Relaxed surfaces of BaMg2N2 (P-3m1)

Miller indices refer to the conventional cell with roughly a = 3.7 Å, c = 6.6 Å. A slab's termination, or an adsorbate's site, needn't be the most stable one. Unless it was free, the lattice is the bulk crystal's, which may come from another functional.

A (10-10) slab (10 Ba, 20 Mg and 20 N atoms), relaxed in r2SCAN+rVV10:
50
Lattice="6.688 0 0 0 7.3331 0 0 0 31.6766" pbc="T T F"
Ba 1.156 0.001 7.554
N 2.048 1.689 9.134
N 2.049 5.648 9.134
Mg 4.1 1.813 9.234
Mg 4.102 5.524 9.237
Mg 2.399 3.668 9.922
N 4.602 3.668 10.001
N 4.754 0.002 10.066
Mg 2.542 0.002 10.29
Ba 0.011 1.874 10.915
Ba 0.016 5.463 10.918
N 1.927 3.669 12.104
Mg 4.119 3.669 12.104
N 1.983 0 12.26
Mg 4.223 0 12.301
Mg 2.495 1.865 13.201
N 4.706 1.861 13.188
Mg 2.502 5.471 13.213
N 4.709 5.475 13.192
Ba 6.623 3.67 14.213
Ba 0.083 7.332 14.249
N 1.972 1.835 15.313
Mg 4.161 1.825 15.3
N 1.968 5.498 15.32
Mg 4.175 5.508 15.327
Mg 2.513 3.658 16.349
Mg 2.527 0.009 16.377
N 4.72 3.668 16.356
N 4.716 7.332 16.363
Ba 6.605 1.834 17.428
Ba 0.065 5.497 17.463
N 1.979 3.692 18.484
Mg 4.186 3.695 18.463
N 1.981 7.305 18.489
Mg 4.193 7.302 18.476
Mg 2.465 1.833 19.376
N 4.705 1.833 19.417
Mg 2.569 5.497 19.573
N 4.761 5.497 19.573
Ba 6.672 3.703 20.758
Ba 6.677 7.292 20.761
Mg 4.146 1.831 21.386
N 1.934 1.831 21.61
N 2.086 5.498 21.675
Mg 4.289 5.498 21.755
Mg 2.588 0.02 22.442
Mg 2.586 3.643 22.44
N 4.64 0.144 22.542
N 4.639 3.518 22.542
Ba 5.532 1.832 24.123
